Relaxed structures: P6222 TaGe2(10-10) on P-1 HfZrO4(101) [baddeleyite (-101)]

1 cell of TaGe2(10-10) on 1 of HfZrO4(101), with [1-210] along [010]; the film is strained by +5.0% and +0.1% in the plane and −0.5% along its normal. The learned potential PET-MAD placed the film on the substrate, for up to three pairs of terminations. DFT then relaxed up to 6 Å on each side of the interface, with the rest of the substrate held and the rest of the film rigid, and the same atoms of each slab alone.

The interface (18 Ge, 10 Hf, 40 O, 9 Ta and 10 Zr atoms), relaxed in r2SCAN+rVV10:
87
Lattice="5.1936 0 0 0.001 6.738 0 0 0 48" pbc="T T F"
O 4.848 0.855 7.322
O 4.019 3.836 8.245
Zr 5.077 5.802 8.267
O 1.297 4.189 8.46
Zr 0.15 2.324 8.645
O 1.014 0.339 9.31
O 3.562 6.022 9.499
Hf 2.811 4.038 9.942
O 3.915 2.04 10.151
O 1.409 2.516 10.48
Hf 2.447 0.568 10.694
O 1.786 5.343 11.22
O 4.363 4.213 11.412
Zr 5.024 2.322 12.077
O 3.986 0.323 12.227
O 1.322 0.786 12.476
Zr 0.268 5.521 12.581
O 0.917 3.595 13.253
O 3.504 2.486 13.444
Hf 2.853 0.533 14.056
O 3.889 5.287 14.203
O 1.396 5.774 14.458
Hf 2.43 3.79 14.606
O 1.78 1.837 15.218
O 4.367 0.728 15.408
Zr 5.013 5.521 16.054
O 3.96 3.54 16.193
O 1.312 4.016 16.436
Zr 0.258 2.035 16.576
O 0.903 0.089 17.221
O 3.492 5.718 17.412
Hf 2.841 3.766 18.024
O 3.875 1.782 18.172
O 1.383 2.268 18.426
Hf 2.417 0.285 18.574
O 1.767 5.07 19.186
O 4.354 3.961 19.377
Zr 5 2.016 20.022
O 3.946 0.034 20.161
O 1.298 0.511 20.404
Zr 0.245 5.267 20.544
O 0.891 3.322 21.189
O 3.478 2.213 21.38
Hf 2.82 0.271 22.017
O 3.874 5.027 22.149
O 1.37 5.498 22.393
Hf 2.407 3.511 22.525
O 1.718 1.591 23.128
O 4.266 0.418 23.467
Zr 5.006 5.259 24.012
O 3.966 3.306 24.115
O 1.351 3.76 24.415
Zr 0.236 1.749 24.615
O 1.042 6.532 25.078
O 3.742 5.373 25.636
Hf 2.785 3.424 25.892
O 3.878 1.616 26.09
O 1.426 1.963 26.284
Hf 2.481 0.109 26.44
O 1.813 4.817 27.107
Ta 1.303 4.939 28.966
Ge 2.231 0.676 29.204
Ge 0.063 2.648 29.255
Ge 3.87 5.031 29.971
Ta 5.188 0.471 30.798
Ta 2.502 2.843 30.757
Ge 1.272 5.034 31.676
Ge 5.166 2.8 32.141
Ge 2.543 0.533 32.158
Ta 3.865 5.03 32.921
Ge 5.184 0.564 33.576
Ge 2.512 2.776 33.577
Ge 1.259 5.038 34.318
Ta 2.556 0.528 35.029
Ta 5.151 2.811 35.03
Ge 3.855 5.039 35.774
Ge 5.124 0.554 36.47
Ge 2.594 2.783 36.476
Ta 1.256 5.038 37.107
Ge 2.583 0.512 37.878
Ge 5.139 2.822 37.873
Ge 3.862 5.034 38.821
Ta 0.035 0.491 39.202
Ta 2.481 2.845 39.208
Ge 1.261 5.039 40.004
Ge 2.824 0.578 40.628
Ge 4.899 2.754 40.624

The strained slab of P6222 TaGe2(10-10) alone (18 Ge and 9 Ta atoms), relaxed in r2SCAN+rVV10:
27
Lattice="5.1936 0 0 0.001 6.738 0 0 0 25.6" pbc="T T F"
Ta 1.337 5.004 7.045
Ge 2.383 0.657 7.117
Ge 0.3 2.609 7.112
Ge 3.934 5.003 7.879
Ta 0.071 0.44 8.707
Ta 2.602 2.829 8.71
Ge 1.337 5.003 9.623
Ge 2.619 0.499 10.055
Ge 0.054 2.769 10.054
Ta 3.933 5.002 10.848
Ge 0.072 0.534 11.507
Ge 2.6 2.734 11.51
Ge 1.338 5.003 12.254
Ta 2.634 0.492 12.965
Ta 0.035 2.775 12.967
Ge 3.933 5.003 13.71
Ge 0.009 0.519 14.406
Ge 2.673 2.748 14.412
Ta 1.334 5.002 15.043
Ge 2.661 0.476 15.814
Ge 0.023 2.786 15.81
Ge 3.94 4.998 16.758
Ta 0.114 0.455 17.139
Ta 2.56 2.809 17.145
Ge 1.339 5.003 17.941
Ge 2.902 0.543 18.564
Ge 4.978 2.718 18.561

The interface (18 Ge, 10 Hf, 40 O, 9 Ta and 10 Zr atoms), relaxed in r2SCAN+rVV10:
87
Lattice="5.1936 0 0 0.001 6.738 0 0 0 48" pbc="T T F"
O 3.058 5.844 7.348
O 3.867 2.094 8.249
Hf 2.816 4.057 8.275
O 1.419 2.438 8.454
Hf 2.558 0.579 8.657
O 1.662 5.322 9.288
O 4.304 4.267 9.517
Zr 5.082 2.293 9.951
O 3.954 0.296 10.161
O 1.316 0.764 10.478
Zr 0.256 5.556 10.701
O 0.926 3.598 11.237
O 3.525 2.464 11.441
Hf 2.854 0.568 12.067
O 3.876 5.305 12.23
O 1.389 5.781 12.494
Hf 2.434 3.766 12.599
O 1.78 1.837 13.241
O 4.367 0.728 13.432
Zr 5.013 5.521 14.077
O 3.96 3.54 14.217
O 1.312 4.016 14.46
Zr 0.258 2.035 14.6
O 0.903 0.089 15.245
O 3.492 5.718 15.435
Hf 2.841 3.766 16.047
O 3.875 1.782 16.195
O 1.383 2.268 16.45
Hf 2.417 0.285 16.598
O 1.767 5.07 17.209
O 4.354 3.961 17.4
Zr 5 2.016 18.045
O 3.946 0.034 18.185
O 1.298 0.511 18.428
Zr 0.245 5.267 18.568
O 0.891 3.322 19.213
O 3.478 2.213 19.404
Hf 2.828 0.261 20.015
O 3.863 5.015 20.163
O 1.37 5.501 20.418
Hf 2.404 3.517 20.566
O 1.754 1.565 21.177
O 4.341 0.456 21.368
Zr 4.997 5.258 22.031
O 3.929 3.282 22.166
O 1.282 3.741 22.394
Zr 0.231 1.76 22.517
O 0.918 6.583 23.145
O 3.543 5.41 23.491
Hf 2.801 3.503 24.012
O 3.822 1.547 24.116
O 1.288 2.02 24.424
Hf 2.386 0.002 24.617
O 1.589 4.785 25.069
O 4.056 3.616 25.626
Zr 5.006 1.668 25.917
O 3.907 6.607 26.103
O 1.193 0.216 26.276
Zr 0.137 5.094 26.434
O 0.813 3.084 27.133
Ta 1.369 3.223 28.972
Ge 0.466 5.709 29.215
Ge 2.628 0.942 29.258
Ge 4.001 3.325 29.983
Ta 0.182 1.14 30.762
Ta 2.691 5.504 30.81
Ge 1.41 3.33 31.682
Ge 2.709 1.096 32.15
Ge 0.14 5.565 32.162
Ta 4.011 3.326 32.928
Ge 0.172 1.072 33.581
Ge 2.694 5.598 33.587
Ge 1.425 3.334 34.325
Ta 2.722 1.107 35.036
Ta 0.124 5.562 35.037
Ge 4.021 3.334 35.781
Ge 0.097 1.08 36.477
Ge 2.761 5.589 36.483
Ta 1.422 3.335 37.114
Ge 2.749 1.123 37.885
Ge 0.112 5.551 37.881
Ge 4.028 3.339 38.828
Ta 0.202 1.144 39.209
Ta 2.648 5.528 39.215
Ge 1.427 3.334 40.011
Ge 2.99 1.056 40.635
Ge 5.066 5.619 40.632

The interface (18 Ge, 10 Hf, 40 O, 9 Ta and 10 Zr atoms), relaxed in r2SCAN+rVV10:
87
Lattice="5.1936 0 0 0.001 6.738 0 0 0 46.08" pbc="T T F"
O 4.848 0.855 6.874
O 4.019 3.836 7.797
Zr 5.077 5.802 7.818
O 1.297 4.189 8.012
Zr 0.15 2.324 8.197
O 1.014 0.339 8.862
O 3.562 6.022 9.051
Hf 2.811 4.038 9.494
O 3.915 2.04 9.703
O 1.409 2.516 10.032
Hf 2.447 0.568 10.246
O 1.786 5.343 10.772
O 4.363 4.213 10.964
Zr 5.024 2.322 11.629
O 3.986 0.323 11.779
O 1.322 0.786 12.028
Zr 0.268 5.521 12.133
O 0.917 3.595 12.805
O 3.504 2.486 12.996
Hf 2.853 0.533 13.608
O 3.889 5.287 13.755
O 1.396 5.774 14.01
Hf 2.43 3.79 14.158
O 1.78 1.837 14.77
O 4.367 0.728 14.96
Zr 5.013 5.521 15.606
O 3.96 3.54 15.745
O 1.312 4.016 15.988
Zr 0.258 2.035 16.128
O 0.903 0.089 16.773
O 3.492 5.718 16.964
Hf 2.841 3.766 17.576
O 3.875 1.782 17.723
O 1.383 2.268 17.978
Hf 2.417 0.285 18.126
O 1.767 5.07 18.738
O 4.354 3.961 18.929
Zr 5 2.016 19.574
O 3.946 0.034 19.713
O 1.298 0.511 19.956
Zr 0.245 5.267 20.096
O 0.891 3.322 20.741
O 3.478 2.213 20.932
Hf 2.832 0.267 21.559
O 3.862 5.015 21.678
O 1.371 5.494 21.959
Hf 2.407 3.506 22.088
O 4.418 0.455 22.84
O 1.786 1.557 22.755
Zr 5.007 5.253 23.519
O 3.966 3.317 23.643
O 1.301 3.742 23.949
Zr 0.175 1.765 24.109
O 3.369 5.481 24.761
O 0.833 6.532 24.806
O 3.722 1.512 25.416
Hf 2.814 3.478 25.456
O 1.326 2.036 25.93
Hf 2.436 0.015 25.971
O 2.292 4.914 26.978
Ge 4.696 3.817 27.295
Ge 1.371 1.984 27.902
Ge 5.079 6.63 28.339
Ta 1.354 4.455 28.965
Ta 3.88 2.074 29.083
Ge 2.579 6.623 29.834
Ge 3.933 4.432 30.306
Ge 1.339 2.184 30.545
Ta 0.014 6.625 31.192
Ge 3.898 2.176 31.813
Ge 1.356 4.417 31.855
Ge 2.637 6.653 32.539
Ta 1.315 2.131 33.274
Ta 3.914 4.414 33.273
Ge 0.018 6.644 33.985
Ge 3.94 2.179 34.721
Ge 1.291 4.368 34.718
Ta 2.614 6.641 35.391
Ge 1.341 2.144 36.184
Ge 3.896 4.403 36.184
Ge 0.024 6.645 36.618
Ta 3.962 2.101 37.527
Ta 1.269 4.451 37.52
Ge 2.623 6.642 38.41
Ge 1.122 2.297 39.102
Ge 4.137 4.236 39.115
Ta 0.021 6.639 39.207

The strained slab of P6222 TaGe2(10-10) alone (18 Ge and 9 Ta atoms), relaxed in r2SCAN+rVV10:
27
Lattice="5.1936 0 0 0.001 6.738 0 0 0 25.6" pbc="T T F"
Ge 1.637 2.216 7
Ge 3.456 4.298 7.006
Ge 5.142 6.627 7.613
Ta 1.11 4.433 8.449
Ta 3.975 2.079 8.452
Ge 2.545 6.625 8.98
Ge 1.282 2.086 9.764
Ge 3.805 4.427 9.765
Ta 5.141 6.625 10.546
Ge 3.8 2.143 11.184
Ge 1.287 4.368 11.182
Ge 2.544 6.625 11.881
Ta 1.244 2.114 12.631
Ta 3.843 4.397 12.63
Ge 5.141 6.627 13.343
Ge 3.869 2.162 14.078
Ge 1.22 4.351 14.076
Ta 2.543 6.624 14.749
Ge 1.27 2.127 15.541
Ge 3.825 4.386 15.541
Ge 5.147 6.628 15.976
Ta 3.891 2.084 16.884
Ta 1.198 4.434 16.877
Ge 2.552 6.625 17.767
Ge 1.051 2.28 18.459
Ge 4.066 4.219 18.472
Ta 5.143 6.622 18.564
